Relaxed structures from a DFT study of Ni on Al's site at the coherent twin boundary on (111) in Al (Fm-3m)

They can include metastable forms, forms that only their symmetry keeps from distorting, and reference structures, such as a clean host or a free molecule. Many lattices were held, and may come from another functional. Learned potentials proposed many of the starting structures, and made any amorphous part.

A periodic cell with the fault and a point defect at one site (191 Al and 1 Ni atoms), relaxed in r2SCAN:
192
Lattice="8.4618 -4.8854 0 0 9.7708 0 0 0 36.9409" pbc="T T T"
Al 5.641 -3.257 2.28
Al 1.409 -0.812 2.285
Al 4.232 -0.812 2.285
Al 7.053 -0.815 2.284
Al 0.001 1.626 2.285
Al 2.821 1.628 2.292
Al 5.64 1.626 2.285
Al 1.413 4.071 2.285
Al 4.228 4.071 2.285
Al 7.05 4.07 2.284
Al 0 6.514 2.28
Al 2.821 6.515 2.284
Al 2.821 -1.62 4.597
Al 5.643 -1.63 4.591
Al 1.415 0.817 4.614
Al 4.226 0.817 4.614
Al 7.053 0.814 4.591
Al 0.008 3.253 4.597
Al 2.821 3.251 4.614
Al 5.634 3.253 4.597
Al 8.46 3.256 4.591
Al 1.41 5.702 4.591
Al 4.231 5.702 4.591
Al 7.05 5.699 4.591
Al 7.073 -2.453 6.896
Al 4.229 -2.419 6.896
Al 2.821 0.044 6.948
Al 5.657 -0.009 6.88
Al 1.449 2.421 6.948
Al 4.193 2.421 6.948
Al 7.03 2.432 6.896
Al 0.02 4.872 6.896
Al 2.821 4.904 6.88
Al 5.621 4.872 6.896
Al 8.446 4.876 6.88
Al 1.412 7.352 6.896
Al 5.641 -3.257 9.192
Al 7.058 -0.818 9.192
Al 1.435 -0.745 9.192
Al 4.206 -0.745 9.192
Al 0.072 1.615 9.192
Ni 2.821 1.628 9.192
Al 5.569 1.615 9.192
Al 1.458 4.015 9.192
Al 4.184 4.015 9.192
Al 7.045 4.067 9.192
Al 0 6.514 9.192
Al 2.821 6.522 9.192
Al 2.821 0.044 11.435
Al 1.449 2.421 11.435
Al 4.193 2.421 11.435
Al 7.073 -2.453 11.487
Al 4.229 -2.419 11.487
Al 5.657 -0.009 11.504
Al 7.03 2.432 11.487
Al 0.02 4.872 11.487
Al 2.821 4.904 11.504
Al 5.621 4.872 11.487
Al 8.446 4.876 11.504
Al 1.412 7.352 11.487
Al 2.821 -1.62 13.786
Al 5.643 -1.63 13.792
Al 1.415 0.817 13.769
Al 4.226 0.817 13.769
Al 7.053 0.814 13.792
Al 0.008 3.253 13.786
Al 2.821 3.251 13.769
Al 5.634 3.253 13.786
Al 8.46 3.256 13.792
Al 1.41 5.702 13.792
Al 4.231 5.702 13.792
Al 7.05 5.699 13.792
Al 5.641 -3.257 16.103
Al 1.409 -0.812 16.098
Al 4.232 -0.812 16.098
Al 7.053 -0.815 16.099
Al 0.001 1.626 16.098
Al 2.821 1.628 16.092
Al 5.64 1.626 16.098
Al 1.413 4.071 16.098
Al 4.228 4.071 16.098
Al 7.05 4.07 16.099
Al 0 6.514 16.103
Al 2.821 6.515 16.099
Al 4.23 -2.442 18.407
Al 7.052 -2.443 18.407
Al -0.001 0 18.406
Al 2.821 0 18.407
Al 5.642 0 18.406
Al 1.411 2.442 18.407
Al 4.231 2.442 18.407
Al 7.051 2.443 18.407
Al 0 4.885 18.407
Al 2.821 4.886 18.406
Al 5.641 4.885 18.407
Al 1.411 7.329 18.407
Al 7.052 -4.071 20.714
Al 2.821 -1.628 20.715
Al 5.641 -1.628 20.714
Al 1.41 0.814 20.714
Al 4.231 0.814 20.714
Al 7.051 0.814 20.714
Al 0.001 3.257 20.715
Al 2.821 3.257 20.714
Al 5.641 3.257 20.715
Al 1.41 5.699 20.714
Al 4.231 5.699 20.714
Al 0 8.143 20.714
Al 5.641 -3.257 23.026
Al 1.41 -0.814 23.027
Al 4.231 -0.814 23.027
Al 7.051 -0.814 23.027
Al 0.001 1.628 23.027
Al 2.821 1.628 23.027
Al 5.641 1.628 23.027
Al 1.411 4.071 23.027
Al 4.23 4.071 23.027
Al 7.052 4.071 23.027
Al 0 6.514 23.026
Al 2.821 6.513 23.027
Al 4.231 -2.443 25.334
Al 7.052 -2.443 25.334
Al 0.001 0 25.335
Al 2.821 0 25.335
Al 5.641 0 25.335
Al 1.41 2.443 25.335
Al 4.231 2.443 25.335
Al 7.051 2.443 25.334
Al 0 4.885 25.334
Al 2.821 4.885 25.335
Al 5.641 4.885 25.334
Al 1.41 7.328 25.334
Al 7.052 -4.071 27.662
Al 5.641 -1.628 27.662
Al 8.461 -1.628 27.662
Al 1.41 0.814 27.662
Al 4.231 0.814 27.662
Al 7.051 0.814 27.662
Al 2.821 3.257 27.662
Al 5.642 3.258 27.662
Al 1.41 5.699 27.662
Al 4.231 5.699 27.662
Al 0 8.143 27.662
Al 2.821 8.141 27.662
Al 4.231 -2.443 29.991
Al 7.052 -2.443 29.991
Al 0.001 0 29.989
Al 2.821 0 29.989
Al 5.641 0 29.989
Al 1.41 2.443 29.989
Al 4.231 2.443 29.989
Al 7.051 2.443 29.991
Al 0 4.885 29.991
Al 2.821 4.885 29.989
Al 5.641 4.885 29.991
Al 1.41 7.328 29.991
Al 5.641 -3.257 32.298
Al 1.41 -0.814 32.297
Al 4.231 -0.814 32.297
Al 7.051 -0.814 32.297
Al 0.001 1.628 32.297
Al 2.821 1.628 32.297
Al 5.641 1.628 32.297
Al 1.411 4.071 32.297
Al 4.23 4.071 32.297
Al 7.052 4.071 32.297
Al 0 6.514 32.298
Al 2.821 6.513 32.297
Al 7.052 -4.071 34.61
Al 2.821 -1.628 34.609
Al 5.641 -1.628 34.61
Al 1.41 0.814 34.61
Al 4.231 0.814 34.61
Al 7.051 0.814 34.61
Al 0.001 3.257 34.609
Al 2.821 3.257 34.61
Al 5.641 3.257 34.609
Al 1.41 5.699 34.61
Al 4.231 5.699 34.61
Al 0 8.143 34.61
Al 4.23 -2.442 36.918
Al 7.052 -2.443 36.918
Al -0.001 0 36.918
Al 2.821 0 36.917
Al 5.642 0 36.918
Al 1.411 2.442 36.917
Al 4.231 2.442 36.917
Al 7.051 2.443 36.918
Al 0 4.885 36.918
Al 2.821 4.886 36.918
Al 5.641 4.885 36.918
Al 1.411 7.329 36.918

A periodic cell with the fault and a point defect at one site (191 Al and 1 Ni atoms), relaxed in r2SCAN:
192
Lattice="8.4618 -4.8854 0 0 9.7708 0 0 0 36.9409" pbc="T T T"
Al 5.648 -3.261 2.288
Al 1.407 -0.812 2.303
Al 4.233 -0.814 2.281
Al 7.05 -0.812 2.281
Al 0 1.624 2.303
Al 2.814 1.624 2.288
Al 5.64 1.626 2.281
Al 1.411 4.073 2.281
Al 4.228 4.071 2.281
Al 7.055 4.073 2.303
Al 0 6.522 2.288
Al 2.822 6.512 2.281
Al 7.089 -4.093 4.63
Al 2.839 -1.639 4.577
Al 5.662 -1.642 4.593
Al 1.373 0.793 4.63
Al 4.209 0.803 4.593
Al 7.053 0.839 4.593
Al 2.8 3.244 4.593
Al 5.623 3.246 4.577
Al 0 3.278 4.577
Al 1.409 5.724 4.593
Al 4.253 5.688 4.593
Al 0 8.186 4.63
Ni 0 0 6.769
Al 7.092 -2.51 6.869
Al 4.233 -2.444 6.872
Al 2.742 -0.002 6.869
Al 5.641 0 6.873
Al 1.37 2.376 6.869
Al 4.229 2.441 6.872
Al 7.089 2.511 6.869
Al 0 4.888 6.872
Al 2.821 4.885 6.873
Al 5.719 4.884 6.869
Al 1.373 7.397 6.869
Al 1.372 -0.792 9.125
Al 0 1.584 9.125
Al 7.09 4.093 9.125
Al 5.631 -3.251 9.183
Al 4.214 -0.804 9.167
Al 7.051 -0.834 9.167
Al 2.831 1.634 9.183
Al 5.658 1.638 9.167
Al 1.411 4.052 9.167
Al 4.248 4.081 9.167
Al 0 6.502 9.183
Al 2.804 6.523 9.167
Al 4.227 -2.44 11.49
Al 7.057 -2.448 11.491
Al 0 0 11.468
Al 2.813 -0.002 11.491
Al 5.641 0 11.485
Al 1.405 2.438 11.491
Al 4.235 2.445 11.49
Al 7.053 2.45 11.491
Al 0 4.88 11.49
Al 2.821 4.885 11.485
Al 5.648 4.883 11.491
Al 1.409 7.336 11.491
Al 7.053 -4.072 13.798
Al 2.821 -1.629 13.798
Al 5.643 -1.629 13.791
Al 1.409 0.813 13.798
Al 4.229 0.813 13.791
Al 7.051 0.816 13.791
Al 0 3.257 13.798
Al 2.819 3.256 13.791
Al 5.641 3.257 13.798
Al 1.41 5.702 13.791
Al 4.233 5.698 13.791
Al 0 8.144 13.798
Al 5.642 -3.257 16.104
Al 1.41 -0.814 16.108
Al 4.231 -0.814 16.105
Al 7.051 -0.814 16.105
Al 0 1.629 16.108
Al 2.82 1.628 16.104
Al 5.641 1.628 16.105
Al 1.41 4.072 16.105
Al 4.23 4.071 16.105
Al 7.051 4.071 16.108
Al 0 6.515 16.104
Al 2.821 6.514 16.105
Al 4.23 -2.442 18.413
Al 7.051 -2.442 18.411
Al 0 0 18.411
Al 2.821 0 18.411
Al 5.641 0 18.414
Al 1.411 2.443 18.411
Al 4.231 2.443 18.413
Al 7.051 2.442 18.411
Al 0 4.885 18.413
Al 2.821 4.885 18.414
Al 5.641 4.885 18.411
Al 1.411 7.328 18.411
Al 7.051 -4.071 20.719
Al 2.819 -1.628 20.72
Al 5.641 -1.629 20.721
Al 1.411 0.814 20.719
Al 4.23 0.814 20.721
Al 7.052 0.815 20.721
Al 0 3.255 20.72
Al 2.82 3.256 20.721
Al 5.643 3.258 20.72
Al 1.41 5.7 20.721
Al 4.232 5.7 20.721
Al 0 8.142 20.719
Al 5.642 -3.257 23.034
Al 1.41 -0.814 23.033
Al 4.23 -0.815 23.032
Al 7.052 -0.815 23.032
Al 0 1.628 23.033
Al 2.82 1.628 23.034
Al 5.641 1.629 23.032
Al 1.41 4.071 23.032
Al 4.231 4.071 23.032
Al 7.052 4.071 23.033
Al 0 6.514 23.034
Al 2.821 6.514 23.032
Al 4.231 -2.443 25.34
Al 7.052 -2.443 25.34
Al 0 0 25.339
Al 2.821 0 25.34
Al 5.641 0 25.339
Al 1.41 2.443 25.34
Al 4.231 2.443 25.34
Al 7.051 2.443 25.34
Al 0 4.885 25.34
Al 2.821 4.885 25.339
Al 5.641 4.885 25.34
Al 1.411 7.328 25.34
Al 7.051 -4.071 27.667
Al 2.82 -1.628 27.667
Al 5.641 -1.628 27.668
Al 1.411 0.815 27.667
Al 4.231 0.814 27.668
Al 7.051 0.814 27.668
Al 0 3.257 27.667
Al 2.821 3.257 27.668
Al 5.641 3.257 27.667
Al 1.41 5.699 27.668
Al 4.231 5.7 27.668
Al 0 8.142 27.667
Al 4.23 -2.442 29.996
Al 7.052 -2.443 29.996
Al 0 0 29.996
Al 2.82 0 29.996
Al 5.641 0 29.998
Al 1.41 2.442 29.996
Al 4.231 2.443 29.996
Al 7.052 2.443 29.996
Al 0 4.885 29.996
Al 2.821 4.885 29.998
Al 5.641 4.886 29.996
Al 1.41 7.328 29.996
Al 5.641 -3.257 32.302
Al 1.41 -0.814 32.302
Al 4.23 -0.814 32.303
Al 7.052 -0.815 32.303
Al 0 1.629 32.302
Al 2.82 1.628 32.302
Al 5.642 1.629 32.303
Al 1.41 4.07 32.303
Al 4.232 4.071 32.303
Al 7.051 4.071 32.302
Al 0 6.514 32.302
Al 2.82 6.514 32.303
Al 7.052 -4.071 34.613
Al 2.821 -1.629 34.614
Al 5.641 -1.629 34.614
Al 1.41 0.814 34.613
Al 4.23 0.814 34.614
Al 7.052 0.815 34.614
Al 0 3.257 34.614
Al 2.82 3.256 34.614
Al 5.641 3.257 34.614
Al 1.41 5.7 34.614
Al 4.232 5.7 34.614
Al 0 8.142 34.613
Al 4.232 -2.443 36.919
Al 7.053 -2.443 36.921
Al 0 0 36.928
Al 2.82 -0.001 36.921
Al 5.641 0 36.914
Al 1.409 2.443 36.921
Al 4.23 2.442 36.919
Al 7.051 2.444 36.921
Al 0 4.887 36.919
Al 2.821 4.885 36.914
Al 5.642 4.884 36.921
Al 1.411 7.33 36.921

A periodic cell with the fault and a point defect at one site (191 Al and 1 Ni atoms), relaxed in r2SCAN:
192
Lattice="8.4618 -4.8854 0 0 9.7708 0 0 0 36.9409" pbc="T T T"
Al 0.004 0.002 0
Al 2.817 0.002 0
Al 1.41 2.438 0
Al 5.662 -3.267 2.283
Al 1.41 -0.769 2.333
Al 4.246 -0.823 2.27
Al 7.07 -0.827 2.283
Al 0.039 1.606 2.333
Al 2.781 1.606 2.333
Al 5.621 1.619 2.283
Al 1.41 4.089 2.27
Al 4.212 4.058 2.283
Al 7.036 4.062 2.27
Al 0.002 6.537 2.283
Al 2.819 6.537 2.283
Al 7.126 -4.071 4.569
Al 2.783 -1.564 4.569
Al 5.641 -1.628 4.57
Ni 1.41 0.814 4.563
Al 4.157 0.815 4.569
Al 7.051 0.814 4.57
Al 0.037 3.192 4.569
Al 2.784 3.192 4.569
Al 5.642 3.257 4.57
Al 1.41 5.699 4.57
Al 4.231 5.7 4.57
Al 0.038 8.206 4.569
Al 0.04 0.023 6.798
Al 2.781 0.023 6.798
Al 1.41 2.397 6.798
Al 4.212 -2.429 6.851
Al 7.038 -2.435 6.863
Al 5.62 0.01 6.851
Al 4.244 2.45 6.863
Al 7.071 2.456 6.851
Al 0.002 4.862 6.851
Al 2.818 4.862 6.851
Al 5.663 4.895 6.851
Al 1.41 7.313 6.863
Al 1.41 -0.809 9.153
Al 4.223 -0.81 9.167
Al 7.052 -0.813 9.175
Al 0.005 1.626 9.153
Al 2.816 1.626 9.153
Al 5.642 1.628 9.175
Al 8.461 1.628 9.175
Al 1.41 4.062 9.167
Al 4.231 4.072 9.175
Al 7.059 4.076 9.167
Al 2.822 6.513 9.175
Al 5.64 6.513 9.175
Al 4.23 -2.441 11.495
Al 7.054 -2.444 11.497
Al 0.001 0.001 11.494
Al 2.819 0.001 11.494
Al 5.639 0 11.495
Al 1.41 2.441 11.494
Al 4.229 2.441 11.497
Al 7.052 2.445 11.495
Al 0.001 4.884 11.495
Al 2.819 4.884 11.495
Al 5.643 4.885 11.495
Al 1.41 7.331 11.497
Al 2.821 -1.627 13.798
Al 5.642 -1.629 13.798
Al 1.41 0.814 13.802
Al 4.23 0.813 13.798
Al 7.051 0.814 13.799
Al 0.001 3.257 13.798
Al 2.819 3.257 13.798
Al 5.64 3.256 13.798
Al 8.461 3.258 13.798
Al 1.41 5.701 13.798
Al 4.231 5.7 13.799
Al 7.052 5.698 13.798
Al 5.642 -3.257 16.11
Al 1.41 -0.814 16.109
Al 4.23 -0.814 16.11
Al 7.052 -0.815 16.11
Al 0 1.628 16.109
Al 2.82 1.628 16.109
Al 5.641 1.628 16.11
Al 1.41 4.071 16.11
Al 4.231 4.071 16.11
Al 7.052 4.071 16.11
Al 0 6.514 16.11
Al 2.82 6.514 16.11
Al 4.231 -2.442 18.417
Al 7.052 -2.443 18.418
Al 0 0 18.417
Al 2.82 0 18.417
Al 5.641 0 18.417
Al 1.41 2.442 18.417
Al 4.23 2.442 18.418
Al 7.052 2.443 18.417
Al 0 4.885 18.417
Al 2.82 4.885 18.417
Al 5.642 4.885 18.417
Al 1.41 7.329 18.418
Al 7.052 -4.071 20.725
Al 2.82 -1.628 20.725
Al 5.641 -1.628 20.725
Al 1.41 0.814 20.725
Al 4.23 0.814 20.725
Al 7.051 0.814 20.724
Al 0 3.256 20.725
Al 2.82 3.256 20.725
Al 5.641 3.257 20.725
Al 1.41 5.7 20.725
Al 4.231 5.7 20.724
Al 0.001 8.143 20.725
Al 5.641 -3.257 23.036
Al 1.41 -0.814 23.037
Al 4.231 -0.814 23.036
Al 7.051 -0.815 23.036
Al 0 1.628 23.037
Al 2.82 1.628 23.037
Al 5.641 1.629 23.036
Al 1.41 4.071 23.036
Al 4.231 4.071 23.036
Al 7.052 4.071 23.036
Al 0 6.514 23.036
Al 2.82 6.514 23.036
Al 4.231 -2.442 25.343
Al 7.052 -2.443 25.343
Al 0 0 25.341
Al 2.821 0 25.341
Al 5.641 0 25.343
Al 1.41 2.443 25.341
Al 4.23 2.442 25.343
Al 7.051 2.443 25.343
Al 0 4.885 25.343
Al 2.82 4.885 25.343
Al 5.641 4.885 25.343
Al 1.41 7.329 25.343
Al 7.052 -4.071 27.669
Al 2.821 -1.628 27.669
Al 5.641 -1.628 27.669
Al 1.41 0.814 27.669
Al 4.23 0.814 27.669
Al 7.051 0.814 27.67
Al 0 3.257 27.669
Al 2.82 3.257 27.669
Al 5.641 3.257 27.669
Al 1.41 5.7 27.669
Al 4.231 5.7 27.67
Al 0 8.143 27.669
Al 4.23 -2.442 29.998
Al 7.052 -2.443 29.996
Al 0 0 29.997
Al 2.821 0 29.997
Al 5.641 0 29.998
Al 1.41 2.443 29.997
Al 4.231 2.443 29.996
Al 7.052 2.443 29.998
Al 0 4.885 29.998
Al 2.821 4.885 29.998
Al 5.642 4.886 29.998
Al 1.41 7.328 29.996
Al 5.642 -3.257 32.303
Al 1.41 -0.814 32.303
Al 4.232 -0.815 32.303
Al 7.052 -0.815 32.303
Al 0 1.629 32.303
Al 2.821 1.629 32.303
Al 5.641 1.629 32.303
Al 1.41 4.072 32.303
Al 4.231 4.071 32.303
Al 7.051 4.071 32.303
Al 0 6.514 32.303
Al 2.82 6.514 32.303
Al 7.052 -4.073 34.615
Al 2.821 -1.627 34.615
Al 5.642 -1.629 34.613
Al 1.41 0.814 34.623
Al 4.23 0.813 34.615
Al 7.051 0.814 34.608
Al 0.002 3.257 34.615
Al 2.819 3.257 34.615
Al 5.641 3.257 34.613
Al 1.41 5.7 34.613
Al 4.231 5.7 34.608
Al -0.001 8.144 34.615
Al 4.233 -2.444 36.916
Al 7.059 -2.447 36.922
Al 5.644 -0.001 36.916
Al 4.223 2.438 36.922
Al 7.049 2.441 36.916
Al 0 4.888 36.916
Al 2.821 4.888 36.916
Al 5.639 4.884 36.916
Al 1.41 7.337 36.922

A periodic cell with the fault and a point defect at one site (191 Al and 1 Ni atoms), relaxed in r2SCAN:
192
Lattice="8.4618 -4.8854 0 0 9.7708 0 0 0 36.9409" pbc="T T T"
Al 2.821 0.045 0.029
Al 1.45 2.42 0.029
Al 4.192 2.42 0.029
Al 5.641 -3.257 2.261
Al 1.447 -0.75 2.262
Al 4.194 -0.75 2.262
Al 7.052 -0.814 2.262
Al 0.074 1.628 2.262
Ni 2.821 1.628 2.263
Al 5.567 1.628 2.262
Al 1.447 4.007 2.262
Al 4.194 4.007 2.262
Al 7.051 4.071 2.262
Al 0 6.514 2.261
Al 2.821 6.514 2.262
Al 7.072 -4.061 4.548
Al 5.622 -1.616 4.548
Al 1.449 0.836 4.497
Al 4.193 0.836 4.497
Al 7.031 0.825 4.548
Al 2.821 3.213 4.497
Al 1.411 5.677 4.548
Al 4.23 5.677 4.548
Al 0.019 8.155 4.548
Al 8.446 -1.62 4.559
Al 5.657 3.266 4.559
Al 2.821 8.124 4.559
Al 0.009 0.005 6.844
Al 2.821 0.005 6.826
Al 5.632 0.005 6.844
Al 1.414 2.44 6.826
Al 4.227 2.44 6.826
Al 2.821 4.875 6.844
Al 7.05 -2.442 6.852
Al 8.46 0.001 6.852
Al 7.053 2.444 6.852
Al 5.643 4.886 6.852
Al 1.411 7.326 6.852
Al 4.231 7.326 6.852
Al 5.641 -3.257 9.178
Al 1.411 -0.814 9.172
Al 4.23 -0.814 9.172
Al 7.051 -0.814 9.174
Al 0.001 1.629 9.172
Al 2.821 1.628 9.167
Al 5.64 1.629 9.172
Al 1.411 4.07 9.172
Al 4.231 4.07 9.172
Al 7.052 4.071 9.174
Al 0 6.514 9.178
Al 2.821 6.514 9.174
Al 4.23 -2.442 11.497
Al 7.053 -2.443 11.497
Al 0 0 11.497
Al 2.821 0 11.499
Al 5.641 0 11.497
Al 1.41 2.443 11.499
Al 4.231 2.443 11.499
Al 7.05 2.443 11.497
Al 0 4.884 11.497
Al 2.821 4.885 11.497
Al 5.641 4.884 11.497
Al 1.411 7.329 11.497
Al 7.052 -4.071 13.802
Al 2.821 -1.628 13.802
Al 5.641 -1.628 13.802
Al 1.41 0.814 13.801
Al 4.231 0.814 13.801
Al 7.051 0.814 13.802
Al 0.001 3.257 13.802
Al 2.821 3.257 13.801
Al 5.641 3.257 13.802
Al 1.411 5.699 13.802
Al 4.23 5.699 13.802
Al 0 8.143 13.802
Al 5.641 -3.257 16.113
Al 1.411 -0.814 16.113
Al 4.23 -0.814 16.113
Al 7.052 -0.814 16.113
Al 0.001 1.629 16.113
Al 2.821 1.628 16.112
Al 5.64 1.629 16.113
Al 1.411 4.07 16.113
Al 4.231 4.07 16.113
Al 7.051 4.071 16.113
Al 0 6.514 16.113
Al 2.821 6.514 16.113
Al 4.231 -2.442 18.421
Al 7.052 -2.443 18.421
Al 0.001 0 18.421
Al 2.821 0 18.422
Al 5.64 0 18.421
Al 1.411 2.443 18.422
Al 4.231 2.443 18.422
Al 7.051 2.443 18.421
Al 0 4.885 18.421
Al 2.821 4.884 18.421
Al 5.641 4.885 18.421
Al 1.411 7.329 18.421
Al 7.052 -4.071 20.729
Al 2.821 -1.628 20.73
Al 5.641 -1.628 20.729
Al 1.411 0.814 20.729
Al 4.23 0.814 20.729
Al 7.051 0.814 20.729
Al 0 3.257 20.73
Al 2.821 3.256 20.729
Al 5.641 3.257 20.73
Al 1.411 5.699 20.729
Al 4.231 5.699 20.729
Al 0 8.143 20.729
Al 5.641 -3.257 23.041
Al 1.411 -0.814 23.04
Al 4.231 -0.814 23.04
Al 7.051 -0.814 23.041
Al 0.001 1.628 23.04
Al 2.821 1.628 23.039
Al 5.641 1.628 23.04
Al 1.411 4.071 23.04
Al 4.231 4.071 23.04
Al 7.052 4.071 23.041
Al 0 6.514 23.041
Al 2.821 6.513 23.041
Al 4.231 -2.442 25.347
Al 7.052 -2.443 25.347
Al 0.001 0 25.347
Al 2.821 0 25.347
Al 5.64 0 25.347
Al 1.411 2.443 25.347
Al 4.231 2.443 25.347
Al 7.051 2.443 25.347
Al 0 4.885 25.347
Al 2.821 4.884 25.347
Al 5.641 4.885 25.347
Al 1.41 7.328 25.347
Al 7.052 -4.071 27.675
Al 2.821 -1.628 27.674
Al 5.641 -1.628 27.675
Al 1.411 0.815 27.674
Al 4.23 0.815 27.674
Al 7.051 0.814 27.675
Al 0.001 3.257 27.674
Al 2.821 3.256 27.674
Al 5.641 3.257 27.674
Al 1.411 5.699 27.675
Al 4.231 5.699 27.675
Al 0 8.143 27.675
Al 4.231 -2.442 30.002
Al 7.052 -2.443 30.002
Al -0.001 0 30.003
Al 2.821 0 30.001
Al 5.642 0 30.003
Al 1.41 2.443 30.001
Al 4.231 2.443 30.001
Al 7.051 2.442 30.002
Al 0.001 4.885 30.002
Al 2.821 4.886 30.003
Al 5.64 4.885 30.002
Al 1.411 7.329 30.002
Al 5.641 -3.257 32.302
Al 1.41 -0.813 32.308
Al 4.232 -0.813 32.308
Al 7.052 -0.815 32.306
Al 0.001 1.627 32.308
Al 2.821 1.628 32.315
Al 5.64 1.627 32.308
Al 1.412 4.071 32.308
Al 4.229 4.071 32.308
Al 7.051 4.071 32.306
Al 0 6.514 32.302
Al 2.821 6.515 32.306
Al 2.821 -1.619 34.621
Al 5.643 -1.63 34.613
Al 1.415 0.817 34.638
Al 4.227 0.817 34.638
Al 7.053 0.813 34.613
Al 0.008 3.252 34.621
Al 2.821 3.252 34.638
Al 5.633 3.252 34.621
Al 8.46 3.256 34.613
Al 1.41 5.702 34.613
Al 4.231 5.702 34.613
Al 7.049 5.699 34.613
Al 7.071 -2.453 36.92
Al 4.23 -2.42 36.92
Al 5.657 -0.009 36.907
Al 7.031 2.433 36.92
Al 0.019 4.873 36.92
Al 2.821 4.903 36.907
Al 5.622 4.873 36.92
Al 8.446 4.876 36.907
Al 1.412 7.351 36.92

A periodic cell with the fault and a point defect at one site (191 Al and 1 Ni atoms), relaxed in r2SCAN:
192
Lattice="8.4618 -4.8854 0 0 9.7708 0 0 0 36.9409" pbc="T T T"
Al 1.371 -0.792 2.189
Al 4.21 -0.805 2.239
Al 7.054 -0.837 2.239
Al 0 1.583 2.189
Al 5.66 1.642 2.239
Al 1.408 4.049 2.239
Al 4.251 4.081 2.239
Al 7.091 4.094 2.189
Al 2.802 6.527 2.239
Al 5.626 -3.248 2.252
Al 2.836 1.637 2.252
Al 0 6.496 2.252
Al 7.055 -4.073 4.526
Al 2.813 -1.624 4.543
Al 1.406 0.812 4.526
Al 0 3.249 4.543
Al 5.648 3.261 4.543
Al 0 8.147 4.526
Al 5.64 -1.628 4.55
Al 4.232 0.815 4.55
Al 7.051 0.812 4.55
Al 2.822 3.258 4.55
Al 1.41 5.698 4.55
Al 4.229 5.7 4.55
Al 7.051 -2.445 6.849
Al 0 0 6.842
Al 2.819 0.002 6.849
Al 1.411 2.441 6.849
Al 7.054 2.443 6.849
Al 5.643 4.887 6.849
Al 1.408 7.329 6.849
Al 4.23 -2.442 6.851
Al 5.641 0 6.855
Al 4.232 2.443 6.851
Al 0 4.884 6.851
Al 2.821 4.885 6.855
Al 5.641 -3.257 9.175
Al 1.41 -0.814 9.176
Al 4.23 -0.814 9.176
Al 7.052 -0.815 9.176
Al 0 1.628 9.176
Al 2.82 1.628 9.175
Al 5.642 1.629 9.176
Al 1.41 4.07 9.176
Al 4.232 4.071 9.176
Al 7.052 4.071 9.176
Al 0 6.514 9.175
Al 2.82 6.515 9.176
Al 4.231 -2.443 11.503
Al 7.052 -2.443 11.501
Al 0 0 11.501
Al 2.82 0 11.501
Al 5.641 0 11.503
Al 1.41 2.442 11.501
Al 4.231 2.443 11.503
Al 7.052 2.443 11.501
Al 0 4.885 11.503
Al 2.821 4.885 11.503
Al 5.642 4.885 11.501
Al 1.41 7.328 11.501
Al 7.051 -4.071 13.807
Al 2.819 -1.628 13.808
Al 5.641 -1.629 13.807
Al 1.411 0.814 13.807
Al 4.23 0.814 13.807
Al 7.052 0.815 13.807
Al 0 3.255 13.808
Al 2.82 3.256 13.807
Al 5.643 3.258 13.808
Al 1.41 5.7 13.807
Al 4.232 5.7 13.807
Al 0 8.142 13.807
Al 5.642 -3.257 16.119
Al 1.41 -0.814 16.12
Al 4.23 -0.814 16.118
Al 7.052 -0.815 16.118
Al 0 1.628 16.12
Al 2.82 1.628 16.119
Al 5.641 1.629 16.118
Al 1.41 4.071 16.118
Al 4.231 4.071 16.118
Al 7.052 4.072 16.12
Al 0 6.514 16.119
Al 2.821 6.514 16.118
Al 4.231 -2.443 18.427
Al 7.052 -2.443 18.427
Al 0 0 18.427
Al 2.82 0 18.427
Al 5.641 0 18.427
Al 1.41 2.442 18.427
Al 4.231 2.443 18.427
Al 7.052 2.443 18.427
Al 0 4.885 18.427
Al 2.821 4.885 18.427
Al 5.642 4.885 18.427
Al 1.41 7.329 18.427
Al 7.052 -4.072 20.734
Al 2.82 -1.628 20.734
Al 5.641 -1.629 20.735
Al 1.41 0.814 20.734
Al 4.23 0.814 20.735
Al 7.052 0.815 20.735
Al 0 3.256 20.734
Al 2.821 3.256 20.735
Al 5.642 3.257 20.734
Al 1.41 5.7 20.735
Al 4.231 5.7 20.735
Al 0 8.143 20.734
Al 5.643 -3.258 23.046
Al 1.411 -0.814 23.046
Al 4.23 -0.814 23.047
Al 7.052 -0.815 23.047
Al 0 1.629 23.046
Al 2.819 1.628 23.046
Al 5.641 1.629 23.047
Al 1.41 4.071 23.047
Al 4.232 4.071 23.047
Al 7.051 4.071 23.046
Al 0 6.516 23.046
Al 2.82 6.515 23.047
Al 4.231 -2.443 25.351
Al 7.052 -2.443 25.353
Al 0 0 25.352
Al 2.82 0 25.353
Al 5.641 0 25.351
Al 1.41 2.442 25.353
Al 4.231 2.443 25.351
Al 7.052 2.443 25.353
Al 0 4.886 25.351
Al 2.821 4.885 25.351
Al 5.642 4.885 25.353
Al 1.41 7.328 25.353
Al 7.052 -4.071 27.678
Al 2.82 -1.628 27.679
Al 5.642 -1.629 27.678
Al 1.41 0.814 27.678
Al 4.23 0.814 27.678
Al 7.052 0.815 27.678
Al 0 3.257 27.679
Al 2.82 3.256 27.678
Al 5.641 3.257 27.679
Al 1.41 5.701 27.678
Al 4.232 5.7 27.678
Al 0 8.143 27.678
Al 4.232 -2.443 30.003
Al 7.054 -2.443 30.005
Al 0 0 30.012
Al 2.819 -0.002 30.005
Al 5.641 0 29.999
Al 1.408 2.442 30.005
Al 4.23 2.442 30.003
Al 7.051 2.445 30.005
Al 0 4.887 30.003
Al 2.821 4.885 29.999
Al 5.643 4.884 30.005
Al 1.411 7.33 30.005
Al 5.648 -3.261 32.311
Al 1.406 -0.812 32.328
Al 4.232 -0.815 32.304
Al 7.051 -0.812 32.304
Al 0 1.624 32.328
Al 2.813 1.624 32.311
Al 5.64 1.628 32.304
Al 1.41 4.073 32.304
Al 4.229 4.07 32.304
Al 7.055 4.073 32.328
Al 0 6.522 32.311
Al 2.822 6.513 32.304
Al 2.836 -1.637 34.602
Al 5.66 -1.642 34.615
Al 4.21 0.805 34.615
Al 7.054 0.837 34.615
Al 2.802 3.244 34.615
Al 5.626 3.248 34.602
Al 0 3.275 34.602
Al 1.408 5.722 34.615
Al 4.251 5.69 34.615
Al 7.091 -4.094 34.665
Al 1.371 0.792 34.665
Al 0 8.187 34.665
Al 7.088 -2.505 36.897
Al 4.231 -2.443 36.897
Ni 0 0 36.897
Al 2.748 0 36.897
Al 5.641 0 36.897
Al 1.374 2.38 36.897
Al 4.231 2.443 36.897
Al 7.088 2.505 36.897
Al 0 4.885 36.897
Al 2.821 4.885 36.897
Al 5.714 4.885 36.897
Al 1.374 7.391 36.897
